Relaxed point defects in CuGaSeS (I212121)

Each is one defect in a periodic cell, named by the atoms that it adds and removes. Nearby atoms may have rearranged, and its site needn't be the most stable one. Unless it was free, the lattice is the bulk crystal's, which may come from another functional.

P in place of one S atom (Cu32Ga32PS31Se32, charge -1), relaxed in r2SCAN:
128
Lattice="-10.8731 0 10.8215 10.8731 0 10.8215 0 10.9533 10.8215" pbc="T T T"
Se -1.298 0.006 2.703
Ga -2.718 1.368 4.088
Ga 2.709 1.377 4.086
Cu 0.004 4.099 4.219
S -4.076 0.027 5.407
S 1.364 0.026 5.407
S -1.357 2.702 5.41
Ga -0.002 1.353 6.727
Se -6.854 0.001 8.111
Se -4.028 2.742 8.113
Se 1.41 2.732 8.11
Se -1.409 5.474 8.112
Ga -5.465 4.09 9.514
Ga -0.001 4.1 9.498
Ga 5.446 4.107 9.504
Ga 0 9.593 9.504
Cu -8.161 1.389 9.635
Cu -2.723 1.371 9.634
Cu 2.713 1.363 9.639
Cu 8.153 1.368 9.635
Cu -2.721 6.846 9.639
Cu 2.716 6.844 9.638
S -6.788 2.758 10.837
S -1.358 2.764 10.821
S 4.078 2.766 10.817
S -4.082 5.442 10.814
S 1.358 5.439 10.819
S -1.359 8.247 10.82
Cu -5.433 1.367 12.018
Cu 0.005 1.364 12.013
Cu 5.442 1.373 12.018
Cu 0.001 6.845 12.013
Ga -2.727 4.106 12.139
Ga 2.72 4.1 12.145
Se -9.547 2.735 13.53
Se -4.131 2.734 13.527
Se 1.309 2.729 13.527
Se 6.749 2.741 13.523
Se -6.736 5.449 13.536
Se -1.31 5.475 13.522
Se 4.126 5.477 13.527
Se -4.132 8.21 13.519
Se 1.306 8.213 13.522
Ga -2.716 1.365 14.909
Ga 2.722 1.351 14.915
Ga -8.138 6.831 14.894
Ga -2.723 6.846 14.914
Ga 2.708 6.842 14.922
Ga 8.151 6.828 14.914
Cu -0.002 4.107 15.048
Cu 5.433 4.102 15.047
Cu -5.439 9.581 15.047
Cu -0.004 9.585 15.047
Cu 5.434 9.583 15.049
Cu -5.438 4.103 15.057
S -4.076 0.028 16.23
S 1.358 0.025 16.232
S -6.792 2.701 16.238
S -1.364 2.703 16.223
S 4.076 2.7 16.227
S -9.511 5.504 16.227
S -4.077 5.506 16.23
S 1.357 5.503 16.234
S 6.797 5.496 16.23
S -6.796 8.182 16.233
S -1.361 8.183 16.225
S 4.079 8.179 16.229
Cu -8.152 4.107 17.424
Cu -2.717 4.105 17.418
Cu 2.713 4.096 17.432
Cu 8.159 4.103 17.425
Cu -2.716 9.583 17.425
Cu 2.727 9.587 17.418
Ga -5.433 6.845 17.55
Ga -5.44 1.363 17.559
Ga 0.01 1.377 17.557
Ga 5.439 1.367 17.554
Ga -0.018 6.833 17.57
Ga 5.441 6.83 17.552
Se -4.023 2.735 18.931
Se 1.395 2.734 18.93
Se -6.844 5.471 18.937
Se -1.418 5.45 18.925
Se 4.028 5.475 18.924
Se -9.462 8.215 18.938
Se -4.023 8.212 18.938
Se 1.414 8.229 18.91
Se 6.847 8.215 18.936
Se -1.412 10.944 18.942
Se 4.028 10.943 18.943
Ga -5.44 9.585 20.314
Ga 0.001 9.558 20.328
Ga 5.446 9.584 20.346
Ga 0.071 4.178 20.396
Cu 2.723 6.844 20.449
Cu -2.707 6.833 20.451
S -1.362 2.76 21.619
S -4.074 5.444 21.646
P 1.358 5.573 21.645
S -6.795 8.246 21.639
S 4.089 8.239 21.632
S -9.514 10.931 21.642
S -4.086 10.927 21.633
S 1.358 10.91 21.64
S 6.806 10.93 21.648
S -1.374 8.247 21.651
Cu 0.008 1.393 22.837
Cu -5.434 6.846 22.835
Cu -0.003 6.849 22.844
Cu 5.425 6.83 22.844
Ga -2.687 4.091 22.948
Ga 2.65 4.176 22.889
Ga -2.728 9.587 22.949
Ga -8.156 9.59 22.962
Ga 2.718 9.557 22.957
Ga 8.159 9.587 22.973
Se -4.13 8.213 24.346
Se -1.309 10.948 24.341
Se 4.132 10.946 24.337
Se -1.309 5.481 24.355
Se 1.304 8.227 24.37
Se -6.743 10.949 24.35
Cu -0.009 9.587 25.879
S -1.364 8.178 27.053
Cu -2.717 9.583 28.246
Cu 2.721 9.583 28.247
Ga 0.008 6.841 28.366
Se -1.412 10.948 29.751

P in place of one S atom (Cu32Ga32PS31Se32, charge +1), relaxed in r2SCAN:
128
Lattice="-10.8731 0 10.8215 10.8731 0 10.8215 0 10.9533 10.8215" pbc="T T T"
Se -1.296 0.003 2.702
Ga -2.717 1.366 4.091
Ga 2.714 1.368 4.088
Cu -0.001 4.091 4.207
S -4.081 0.026 5.407
S 1.36 0.023 5.407
S -1.362 2.711 5.41
Ga 0.004 1.368 6.73
Se -4.031 2.749 8.118
Se 1.416 2.735 8.112
Se -1.41 5.466 8.116
Ga -5.457 4.088 9.538
Ga 0.001 4.097 9.509
Ga 5.44 4.098 9.499
Ga 0 9.574 9.513
Cu -8.16 1.374 9.624
Cu -2.725 1.367 9.626
Cu 2.717 1.363 9.631
Cu 8.153 1.361 9.62
Cu -2.724 6.834 9.635
Cu 2.719 6.837 9.632
S -6.802 2.751 10.838
S -1.363 2.757 10.822
S 4.08 2.757 10.816
S -4.082 5.443 10.828
S 1.362 5.441 10.82
S -1.364 8.232 10.821
Cu -5.433 1.367 12.021
Cu 0.004 1.366 12.014
Cu 5.446 1.372 12.017
Cu 0.002 6.839 12.013
Ga -2.718 4.104 12.149
Ga 2.722 4.098 12.142
Se 4.138 0.001 13.522
Se -9.554 2.726 13.531
Se -4.126 2.722 13.53
Se 1.306 2.729 13.524
Se 6.748 2.739 13.523
Se -6.725 5.458 13.541
Se -1.302 5.473 13.528
Se 4.133 5.472 13.524
Se -4.134 8.21 13.521
Se 1.303 8.203 13.524
Ga -2.714 1.355 14.921
Ga 2.717 1.364 14.915
Ga -8.131 6.822 14.917
Ga -2.723 6.84 14.915
Ga 2.71 6.832 14.917
Ga 8.156 6.835 14.92
Cu 0 4.101 15.046
Cu 5.44 4.101 15.04
Cu -5.437 9.578 15.043
Cu -0.001 9.58 15.043
Cu 5.433 9.57 15.045
Cu -5.433 4.094 15.05
S -4.078 0.012 16.23
S 1.359 0.021 16.229
S -6.792 2.699 16.234
S -1.358 2.699 16.226
S 4.079 2.712 16.228
S -9.519 5.495 16.224
S -4.077 5.498 16.23
S 1.359 5.494 16.236
S 6.792 5.497 16.235
S -6.793 8.184 16.237
S -1.361 8.184 16.224
S 4.079 8.171 16.232
Cu -8.152 4.104 17.419
Cu -2.717 4.098 17.413
Cu 2.72 4.091 17.436
Cu 8.156 4.103 17.427
Cu -2.715 9.582 17.418
Cu 2.73 9.586 17.409
Ga -5.439 1.359 17.557
Ga 0.005 1.373 17.567
Ga 5.437 1.369 17.56
Ga -5.432 6.838 17.556
Ga -0.02 6.828 17.562
Ga 5.432 6.84 17.568
Se -4.02 2.731 18.926
Se 1.4 2.743 18.94
Se -1.424 5.448 18.92
Se -6.849 5.465 18.932
Se 4.008 5.462 18.949
Se -9.455 8.212 18.936
Se -4.02 8.219 18.933
Se 1.41 8.234 18.905
Se 6.852 8.211 18.939
Se -6.857 10.948 18.934
Se 4.024 10.939 18.937
Se -1.418 10.951 18.931
Ga -5.442 9.577 20.323
Ga 0.001 9.587 20.319
Ga 5.454 9.598 20.337
Ga 0.038 4.163 20.395
Cu -2.71 6.832 20.435
Cu 2.701 6.854 20.448
S -1.367 2.747 21.624
S -4.07 5.442 21.632
P 1.367 5.552 21.647
S -6.793 8.232 21.642
S -1.373 8.247 21.631
S 4.089 8.249 21.629
S -9.511 10.922 21.642
S -4.083 10.929 21.635
S 1.359 10.923 21.64
S 6.81 10.932 21.647
Cu 0.011 1.379 22.835
Cu -5.427 6.835 22.832
Cu 5.425 6.839 22.841
Cu 0.012 6.876 22.844
Ga -2.701 4.086 22.94
Ga 2.666 4.161 22.929
Ga -8.152 9.576 22.967
Ga -2.735 9.587 22.964
Ga 2.727 9.587 22.958
Ga 8.161 9.581 22.972
Se -1.29 5.474 24.331
Se -4.132 8.198 24.349
Se -6.736 10.943 24.349
Se -1.301 10.942 24.34
Se 1.324 8.222 24.364
Cu -0.005 9.577 25.869
S -1.359 8.177 27.053
Cu -2.713 9.576 28.248
Cu 2.722 9.583 28.244
Ga 0.009 6.835 28.38
Se -1.41 10.936 29.755

P in place of one S atom (Cu32Ga32PS31Se32, atomic moments summing to 0.8 μB), relaxed in r2SCAN:
128
Lattice="-10.8731 0 10.8215 10.8731 0 10.8215 0 10.9533 10.8215" pbc="T T T"
Se -1.298 0.004 2.704
Ga -2.717 1.369 4.088
Ga 2.714 1.373 4.085
Cu 0.002 4.097 4.217
S -4.078 0.031 5.408
S 1.361 0.028 5.408
S -1.362 2.711 5.409
Ga 0.003 1.368 6.727
Se -6.857 0.002 8.112
Se -1.418 0.003 8.109
Se 1.414 2.737 8.113
Se -4.033 2.75 8.118
Se -1.411 5.472 8.114
Ga -5.458 4.086 9.537
Ga 0 4.102 9.503
Ga 5.44 4.105 9.496
Ga 0.001 9.586 9.506
Cu -8.16 1.379 9.633
Cu -2.724 1.373 9.632
Cu 2.717 1.368 9.637
Cu 8.15 1.365 9.627
Cu -2.722 6.84 9.642
Cu 2.718 6.842 9.639
S -6.795 2.751 10.842
S -1.361 2.766 10.822
S 4.08 2.766 10.816
S -4.084 5.444 10.825
S 1.359 5.442 10.82
S -1.36 8.243 10.819
Cu -5.431 1.366 12.023
Cu 0.002 1.368 12.014
Cu 5.443 1.376 12.017
Cu 0 6.844 12.013
Ga -2.72 4.107 12.147
Ga 2.72 4.103 12.142
Se 4.138 0.004 13.524
Se -9.553 2.732 13.531
Se -4.128 2.731 13.53
Se 1.305 2.734 13.524
Se 6.749 2.745 13.524
Se -6.727 5.454 13.54
Se -1.305 5.476 13.527
Se 4.13 5.476 13.525
Se -4.135 8.214 13.52
Se 1.303 8.211 13.523
Ga -2.716 1.365 14.914
Ga 2.716 1.366 14.913
Ga -8.129 6.824 14.91
Ga -2.725 6.844 14.912
Ga 2.708 6.839 14.913
Ga 8.16 6.838 14.905
Cu -0.001 4.106 15.05
Cu 5.437 4.105 15.047
Cu -0.002 9.584 15.049
Cu -5.434 4.099 15.059
Cu -5.437 9.581 15.05
Cu 5.434 9.578 15.051
S -4.076 0.024 16.231
S 1.36 0.026 16.23
S -6.795 2.701 16.235
S -1.361 2.702 16.225
S 4.076 2.711 16.23
S -9.515 5.503 16.226
S -4.077 5.506 16.23
S 1.359 5.502 16.235
S 6.796 5.503 16.231
S -6.794 8.183 16.236
S -1.363 8.183 16.224
S 4.078 8.175 16.231
Cu -8.153 4.107 17.422
Cu -2.721 4.101 17.414
Cu 2.715 4.095 17.435
Cu 8.155 4.106 17.427
Cu -2.717 9.583 17.421
Cu 2.729 9.59 17.413
Ga -5.439 1.366 17.555
Ga 0.004 1.376 17.561
Ga 5.436 1.37 17.557
Ga -5.432 6.843 17.554
Ga -0.023 6.828 17.559
Ga 5.432 6.841 17.565
Se -4.023 2.735 18.929
Se 1.397 2.74 18.938
Se -6.849 5.472 18.933
Se -1.427 5.452 18.92
Se -9.457 8.215 18.938
Se -4.022 8.218 18.936
Se 1.403 8.235 18.905
Se 6.851 8.213 18.939
Se 4.025 10.946 18.939
Se 4.008 5.468 18.953
Ga -5.444 9.582 20.316
Ga -0.001 9.591 20.315
Ga 5.456 9.603 20.333
Ga 0.034 4.16 20.382
Cu -2.711 6.836 20.445
Cu 2.698 6.861 20.458
S -1.364 2.749 21.621
S -4.073 5.443 21.636
P 1.364 5.544 21.647
S -6.794 8.242 21.642
S -1.376 8.261 21.632
S 4.094 8.258 21.632
S -9.513 10.926 21.642
S -4.086 10.929 21.632
S 1.359 10.922 21.64
S 6.807 10.933 21.65
Cu 0.009 1.383 22.838
Cu -5.432 6.839 22.831
Cu 5.424 6.839 22.844
Cu 0.015 6.878 22.837
Ga -2.701 4.083 22.933
Ga 2.675 4.155 22.922
Ga -8.155 9.585 22.964
Ga -2.738 9.596 22.96
Ga 2.728 9.59 22.958
Ga 8.161 9.584 22.971
Se -1.289 5.47 24.325
Se -4.132 8.206 24.345
Se -1.305 10.947 24.34
Se 1.326 8.23 24.366
Se -6.739 10.945 24.351
Cu -0.007 9.584 25.874
S -1.36 8.176 27.051
Cu -2.715 9.58 28.246
Cu 2.722 9.583 28.246
Ga 0.009 6.839 28.378
Se -1.412 10.944 29.753

Pd in place of one Ga atom (Cu12Ga11PdS12Se12, charge -1, atomic moments summing to 1.7 μB), loosely relaxed in r2SCAN:
48
Lattice="-2.7183 -8.215 -5.4107 2.7183 -8.215 5.4107 -10.8731 0 0" pbc="T T T"
S -12.256 -8.222 -5.389
Cu -8.123 -6.854 -4.278
Cu -2.722 -6.817 -4.181
Ga -10.89 -9.557 -4.08
Ga -5.433 -9.585 -4.079
Se -6.84 -10.953 -2.697
Se -1.428 -10.949 -2.696
Se -9.413 -8.223 -2.741
Se -4.05 -8.183 -2.674
Se -6.895 -5.458 -2.748
Se -1.386 -5.493 -2.651
Ga -5.388 -12.358 -1.357
Ga -10.886 -12.322 -1.304
Ga -10.845 -6.93 -1.288
Ga -5.467 -6.752 -1.297
Cu -8.14 -9.582 -1.189
Cu -2.699 -9.509 -1.15
Cu -8.179 -4.109 -1.182
Cu -2.753 -4.131 -1.153
S -6.786 -13.678 -0.016
S -1.367 -13.651 0.022
S -9.442 -11.055 -0.007
S -4.083 -10.965 -0.009
S -1.156 -8.359 -0.004
S -6.797 -8.169 0.003
S -9.512 -5.522 0.01
S -4.258 -5.35 -0.011
S -6.859 -2.659 -0.015
S -1.347 -2.72 0.018
S -4.049 -0.053 -0.016
Pd -2.723 -6.876 0.959
Cu 0.152 -9.674 1.234
Cu -5.406 -9.545 1.233
Cu -5.557 -4.015 1.219
Ga -8.113 -12.377 1.342
Ga -2.735 -12.292 1.321
Ga -8.15 -6.85 1.326
Cu -0.012 -4.145 1.251
Se -1.305 -10.952 2.71
Se -6.737 -10.943 2.706
Se -4.111 -8.175 2.688
Se 1.32 -8.21 2.741
Se -6.756 -5.472 2.725
Se -1.344 -5.532 2.672
Ga -8.151 -9.589 4.111
Ga -2.759 -9.544 4.058
Cu -5.428 -6.891 4.207
Cu -0.032 -6.778 4.212

Pd in place of one Ga atom (Cu12Ga11PdS12Se12, charge +1), loosely relaxed in r2SCAN:
48
Lattice="-2.7183 -8.215 -5.4107 2.7183 -8.215 5.4107 -10.8731 0 0" pbc="T T T"
Cu -8.182 -6.87 -4.241
Cu -2.679 -6.866 -4.162
Ga -10.867 -9.591 -4.073
Ga -5.432 -9.603 -4.082
Se -6.917 -5.46 -2.759
Se -6.835 -11.002 -2.713
Se -1.428 -10.976 -2.683
Se -9.447 -8.229 -2.699
Se -4.026 -8.232 -2.698
Se -1.397 -5.457 -2.673
Ga -5.509 -6.829 -1.393
Ga -5.401 -12.363 -1.314
Ga -10.858 -12.314 -1.278
Ga -10.873 -6.87 -1.3
Cu -8.121 -9.625 -1.218
Cu -2.657 -9.572 -1.177
Cu -8.167 -4.116 -1.157
Cu -2.794 -4.117 -1.199
S -4.206 -5.494 -0.12
S -6.822 -13.67 -0.008
S -9.495 -10.959 0.015
S -4.075 -10.955 0.004
S -6.797 -8.193 -0.007
S -1.331 -8.2 -0.002
S -9.515 -5.519 0.022
S -1.362 -2.763 0.029
S -6.802 -2.701 -0.003
S -9.513 -0.041 0.022
S -4.063 -0.032 0.021
S -1.302 -13.645 0.073
Cu -5.408 -9.543 1.249
Cu 0.01 -9.543 1.168
Cu -5.441 -4.13 1.15
Ga -8.138 -12.317 1.33
Ga -2.73 -12.302 1.327
Ga -8.149 -6.864 1.327
Pd -2.733 -6.722 1.261
Cu -0.027 -4.193 1.278
Se -6.712 -10.95 2.72
Se -1.322 -10.91 2.701
Se 1.323 -8.231 2.745
Se -4.144 -8.139 2.701
Se -6.74 -5.465 2.703
Se -1.216 -5.568 2.824
Ga -8.155 -9.619 4.121
Ga -2.745 -9.521 4.093
Cu -5.474 -6.877 4.212
Cu 0.079 -6.845 4.318

Pd in place of one Ga atom (Cu12Ga11PdS12Se12, charge +3), loosely relaxed in r2SCAN:
48
Lattice="-2.7183 -8.215 -5.4107 2.7183 -8.215 5.4107 -10.8731 0 0" pbc="T T T"
S -6.76 -8.222 -5.403
Cu -8.143 -6.831 -4.25
Cu -2.704 -6.814 -4.234
Ga -10.864 -9.574 -4.098
Ga -5.412 -9.564 -4.07
Se -6.829 -10.967 -2.713
Se -1.439 -10.954 -2.705
Se -9.42 -8.216 -2.743
Se -3.994 -8.182 -2.702
Se -6.862 -5.463 -2.723
Se -1.414 -5.45 -2.705
Ga -10.841 -6.843 -1.353
Ga -10.865 -12.307 -1.321
Ga -5.416 -12.325 -1.307
Ga -5.43 -6.794 -1.324
Cu -8.121 -9.583 -1.238
Cu -2.671 -9.551 -1.196
Cu -8.164 -4.109 -1.193
Cu -2.771 -4.11 -1.212
S -1.245 -8.272 -0.056
S -6.804 -13.673 -0.018
S -1.36 -13.633 0
S -9.481 -10.966 -0.033
S -4.069 -10.937 0.002
S -6.779 -8.174 -0.016
S -9.517 -5.492 -0.007
S -4.091 -5.43 0.004
S -6.804 -2.713 -0.014
S -1.36 -2.728 0.012
S -9.517 -0.019 0.002
Cu 0.06 -9.589 1.191
Cu -5.43 -9.541 1.242
Pd -2.697 -6.908 1.192
Cu -5.438 -4.092 1.177
Ga -8.131 -12.306 1.308
Ga -2.731 -12.293 1.325
Ga -8.14 -6.836 1.298
Cu -0.016 -4.153 1.255
Se -6.718 -10.944 2.712
Se -1.29 -10.922 2.699
Se -4.153 -8.198 2.722
Se 1.314 -8.201 2.702
Se -6.728 -5.461 2.688
Se -1.307 -5.524 2.688
Ga -8.163 -9.591 4.093
Ga -2.712 -9.543 4.126
Cu -5.468 -6.874 4.195
Cu 0.023 -6.802 4.197

Pd in place of one Ga atom (Cu12Ga11PdS12Se12, charge -3), loosely relaxed in r2SCAN:
48
Lattice="-2.7183 -8.215 -5.4107 2.7183 -8.215 5.4107 -10.8731 0 0" pbc="T T T"
S -12.236 -8.226 -5.377
Cu -8.162 -6.882 -4.232
Cu -2.713 -6.812 -4.186
Ga -5.459 -9.572 -4.089
Ga -10.852 -9.535 -4.024
Se -1.413 -10.985 -2.734
Se -6.839 -10.933 -2.674
Se -4.057 -8.193 -2.688
Se -9.537 -8.097 -2.676
Se -6.881 -5.468 -2.733
Se -1.408 -5.42 -2.709
Ga -5.337 -12.375 -1.36
Ga -10.878 -12.311 -1.312
Cu -8.191 -9.491 -1.255
Ga -5.421 -6.738 -1.267
Cu -2.818 -9.606 -1.178
Cu -8.177 -4.101 -1.18
Cu -2.738 -4.092 -1.146
Ga -11.212 -6.845 -1.031
S -1.1 -8.721 -0.068
S -6.772 -13.688 -0.033
S -1.364 -13.627 0.034
S -9.404 -11.039 -0.038
S -6.802 -8.159 0.004
S -9.528 -5.521 0.001
S -4.174 -5.4 -0.007
S -6.846 -2.671 0.021
S -1.35 -2.705 0.028
S -4.075 -0.041 -0.016
S -4.135 -10.967 0.052
Pd -2.394 -6.921 0.538
Cu -0.027 -4.161 1.25
Cu -5.486 -4.04 1.215
Ga -8.096 -12.383 1.295
Ga -2.737 -12.274 1.338
Cu -5.398 -9.48 1.274
Ga -8.171 -6.834 1.314
Cu 0.232 -9.77 1.362
Se -4.022 -8.105 2.626
Se -6.75 -10.935 2.704
Se -6.754 -5.486 2.731
Se -1.374 -5.535 2.662
Se -1.343 -10.949 2.761
Se 1.322 -8.191 2.773
Ga -2.831 -9.506 4.041
Ga -8.138 -9.58 4.137
Cu -5.388 -6.917 4.179
Cu -0.063 -6.74 4.228

Pd in place of one Ga atom (Cu12Ga11PdS12Se12, charge -2, atomic moments summing to 0.8 μB), loosely relaxed in r2SCAN:
48
Lattice="-2.7183 -8.215 -5.4107 2.7183 -8.215 5.4107 -10.8731 0 0" pbc="T T T"
S -12.255 -8.227 -5.373
Cu -8.114 -6.852 -4.293
Cu -2.724 -6.818 -4.171
Ga -10.883 -9.558 -4.064
Ga -5.448 -9.579 -4.086
Se -6.828 -10.947 -2.676
Se -1.417 -10.941 -2.685
Se -9.404 -8.21 -2.745
Se -4.068 -8.181 -2.67
Se -6.898 -5.456 -2.748
Se -1.383 -5.499 -2.642
Ga -5.34 -12.374 -1.371
Ga -10.893 -12.326 -1.299
Ga -10.859 -6.941 -1.262
Ga -5.471 -6.744 -1.276
Cu -8.15 -9.573 -1.185
Cu -8.184 -4.107 -1.183
Cu -2.728 -9.497 -1.137
Cu -2.75 -4.126 -1.148
S -6.78 -13.678 -0.028
S -1.372 -13.649 0.036
S -9.44 -11.062 -0.004
S -4.091 -10.96 0.009
S -1.118 -8.414 -0.018
S -6.804 -8.171 0.014
S -9.515 -5.521 0.017
S -4.286 -5.319 -0.015
S -6.862 -2.676 0.014
S -1.35 -2.716 0.026
S -4.057 -0.06 -0.032
Pd -2.681 -6.854 0.672
Cu -5.407 -9.537 1.247
Ga -8.11 -12.395 1.339
Ga -2.734 -12.279 1.331
Cu 0.178 -9.694 1.266
Ga -8.156 -6.847 1.331
Cu -0.011 -4.129 1.272
Cu -5.56 -4.009 1.27
Se -1.358 -5.536 2.642
Se -6.751 -10.948 2.708
Se -1.313 -10.949 2.723
Se -4.082 -8.171 2.656
Se 1.322 -8.205 2.76
Se -6.761 -5.49 2.752
Ga -2.809 -9.538 4.044
Ga -8.147 -9.592 4.129
Cu -5.396 -6.92 4.201
Cu -0.048 -6.755 4.21

Pd in place of one Ga atom (Cu12Ga11PdS12Se12, atomic moments summing to 0.8 μB), loosely relaxed in r2SCAN:
48
Lattice="-2.7183 -8.215 -5.4107 2.7183 -8.215 5.4107 -10.8731 0 0" pbc="T T T"
Cu -8.143 -6.862 -4.264
Cu -2.719 -6.826 -4.201
Ga -5.433 -9.579 -4.089
Ga -10.887 -9.541 -4.079
Se -6.845 -10.944 -2.709
Se -1.425 -10.936 -2.691
Se -9.424 -8.223 -2.712
Se -4.043 -8.181 -2.682
Se -6.896 -5.466 -2.745
Se -1.389 -5.502 -2.661
Ga -5.395 -12.36 -1.386
Ga -10.879 -12.318 -1.305
Ga -10.855 -6.916 -1.274
Ga -5.474 -6.768 -1.299
Cu -8.137 -9.594 -1.186
Cu -2.682 -9.504 -1.158
Cu -8.173 -4.115 -1.177
Cu -2.753 -4.147 -1.155
S -6.78 -13.686 -0.036
S -1.368 -13.658 0.004
S -9.445 -11.05 0.001
S -4.084 -10.975 -0.028
S -1.18 -8.363 0.04
S -6.796 -8.176 0.004
S -9.513 -5.515 0.016
S -4.261 -5.338 0.002
S -1.342 -2.72 0.015
S -6.863 -2.638 -0.03
S -4.056 -0.038 -0.02
Pd -2.757 -6.88 0.896
Cu 0.143 -9.675 1.24
Cu -5.418 -9.579 1.226
Cu -5.563 -4.002 1.204
Ga -8.108 -12.387 1.332
Ga -2.741 -12.306 1.31
Ga -8.148 -6.85 1.323
Cu -0.004 -4.135 1.263
Se -4.106 -8.185 2.631
Se -1.349 -5.546 2.635
Se -6.731 -10.96 2.704
Se -1.302 -10.974 2.712
Se 1.327 -8.212 2.739
Se -6.747 -5.462 2.708
Ga -2.742 -9.538 4.046
Ga -8.141 -9.593 4.102
Cu -5.414 -6.895 4.169
Cu -0.036 -6.776 4.191
S -6.799 -8.214 5.407

Pd in place of one Ga atom (Cu12Ga11PdS12Se12, charge +2, atomic moments summing to 0.9 μB), loosely relaxed in r2SCAN:
48
Lattice="-2.7183 -8.215 -5.4107 2.7183 -8.215 5.4107 -10.8731 0 0" pbc="T T T"
S -12.246 -8.243 -5.387
S -6.777 -8.239 -5.394
Cu -8.155 -6.853 -4.23
Cu -2.703 -6.835 -4.189
Ga -10.874 -9.579 -4.08
Ga -5.424 -9.577 -4.07
Se -6.838 -10.971 -2.704
Se -1.439 -10.966 -2.686
Se -9.433 -8.23 -2.715
Se -4.016 -8.201 -2.684
Se -6.881 -5.467 -2.72
Se -1.412 -5.459 -2.676
Ga -10.872 -12.318 -1.293
Ga -5.424 -12.346 -1.311
Ga -10.854 -6.861 -1.329
Ga -5.45 -6.795 -1.318
Cu -8.125 -9.6 -1.21
Cu -2.672 -9.559 -1.177
Cu -8.169 -4.121 -1.164
Cu -2.779 -4.1 -1.199
S -6.809 -13.681 0
S -1.353 -13.656 0.026
S -9.485 -10.981 -0.003
S -4.08 -10.954 0.005
S -1.251 -8.275 -0.029
S -6.785 -8.181 0.002
S -9.524 -5.511 0.018
S -4.129 -5.438 -0.019
S -6.817 -2.715 0.01
S -1.361 -2.742 0.031
Cu 0.056 -9.592 1.199
Pd -2.727 -6.92 1.205
Cu -5.449 -4.103 1.187
Ga -8.137 -12.324 1.328
Ga -2.735 -12.305 1.329
Cu -5.428 -9.555 1.256
Ga -8.147 -6.853 1.322
Cu -0.021 -4.167 1.273
Se -6.726 -10.957 2.73
Se -1.315 -10.923 2.703
Se -4.165 -8.2 2.747
Se 1.316 -8.217 2.733
Se -1.314 -5.554 2.712
Se -6.737 -5.468 2.707
Ga -8.164 -9.602 4.118
Ga -2.734 -9.555 4.129
Cu -5.476 -6.874 4.221
Cu 0.008 -6.808 4.23

As in place of one S atom (AsCu32Ga32S31Se32, charge -1), relaxed in r2SCAN:
128
Lattice="-10.8731 0 10.8215 10.8731 0 10.8215 0 10.9533 10.8215" pbc="T T T"
Se -1.295 0.009 2.704
Ga -2.718 1.368 4.087
Ga 2.708 1.373 4.089
Cu 0.009 4.096 4.221
S -4.076 0.027 5.407
S 1.363 0.024 5.408
S -1.357 2.701 5.41
Ga -0.003 1.352 6.726
Se -6.857 0.003 8.109
Se -4.026 2.743 8.111
Se 1.41 2.731 8.109
Se -1.407 5.475 8.11
Ga -5.462 4.088 9.515
Ga 0 4.1 9.497
Ga 5.444 4.107 9.503
Ga 0 9.594 9.503
Cu -8.161 1.39 9.635
Cu -2.723 1.374 9.633
Cu 2.712 1.363 9.639
Cu 8.15 1.366 9.627
Cu -2.72 6.845 9.638
Cu 2.716 6.844 9.638
S -6.779 2.748 10.838
S -1.357 2.764 10.821
S 4.077 2.765 10.817
S -4.081 5.441 10.813
S 1.358 5.439 10.819
S -1.358 8.247 10.819
Cu -5.43 1.365 12.026
Cu 0.007 1.363 12.012
Cu 5.443 1.375 12.018
Cu 0.002 6.845 12.012
Ga -2.725 4.106 12.139
Ga 2.719 4.1 12.146
Se -9.544 2.73 13.536
Se -4.128 2.734 13.529
Se 1.309 2.728 13.528
Se 6.748 2.742 13.525
Se -1.309 5.475 13.523
Se 4.125 5.477 13.528
Se -4.129 8.214 13.518
Se 1.306 8.213 13.522
Se -6.717 5.453 13.552
Ga -2.715 1.363 14.907
Ga 2.723 1.35 14.915
Ga -8.134 6.829 14.897
Ga -2.724 6.848 14.914
Ga 2.707 6.842 14.923
Ga 8.145 6.828 14.916
Cu -0.003 4.106 15.047
Cu 5.431 4.103 15.047
Cu -5.439 9.581 15.047
Cu -0.004 9.586 15.047
Cu 5.435 9.582 15.049
Cu -5.431 4.096 15.066
S -4.076 0.028 16.229
S 1.359 0.024 16.231
S -6.792 2.697 16.241
S -1.363 2.699 16.221
S 4.076 2.7 16.227
S -9.51 5.503 16.227
S -4.077 5.509 16.23
S 1.355 5.502 16.234
S 6.797 5.495 16.23
S -6.795 8.183 16.235
S -1.362 8.185 16.223
S 4.082 8.177 16.229
Cu -8.152 4.106 17.424
Cu -2.723 4.098 17.408
Cu 2.709 4.092 17.428
Cu 8.161 4.104 17.424
Cu -2.716 9.583 17.424
Cu 2.735 9.593 17.411
Ga -5.432 6.847 17.549
Ga 5.446 6.829 17.549
Ga -5.44 1.36 17.56
Ga 0.012 1.373 17.553
Ga 5.439 1.367 17.554
Ga -0.022 6.831 17.566
Se -4.025 2.736 18.93
Se 1.393 2.728 18.924
Se -6.845 5.472 18.936
Se -1.438 5.454 18.909
Se 4.037 5.466 18.909
Se -9.462 8.216 18.937
Se -4.027 8.216 18.938
Se 1.406 8.243 18.894
Se 6.848 8.215 18.936
Se -1.415 10.947 18.941
Se 4.028 10.942 18.944
Ga -5.445 9.588 20.313
Ga -0.003 9.56 20.327
Ga 5.459 9.596 20.346
Ga 0.039 4.159 20.367
Cu -2.714 6.832 20.448
Cu 2.804 6.915 20.369
S -1.372 2.75 21.619
S -4.075 5.443 21.646
As 1.357 5.627 21.645
S -6.796 8.246 21.64
S -1.398 8.264 21.645
S 4.11 8.254 21.635
S -9.514 10.932 21.641
S -4.094 10.934 21.628
S 1.358 10.907 21.64
S 6.813 10.937 21.651
Cu 0.009 1.394 22.837
Cu -5.436 6.846 22.835
Cu 5.432 6.83 22.846
Ga -2.69 4.09 22.947
Ga 2.682 4.157 22.918
Cu -0.086 6.926 22.921
Ga -2.743 9.6 22.946
Ga -8.156 9.592 22.962
Ga 2.722 9.559 22.957
Ga 8.164 9.591 22.972
Se -4.131 8.213 24.345
Se -1.309 10.946 24.338
Se 4.135 10.948 24.337
Se -1.318 5.473 24.367
Se 1.312 8.242 24.387
Se -6.743 10.948 24.352
Cu -0.016 9.593 25.884
S -1.366 8.177 27.052
Cu -2.718 9.582 28.245
Cu 2.721 9.584 28.247
Ga 0.009 6.843 28.364
Se -1.412 10.947 29.749
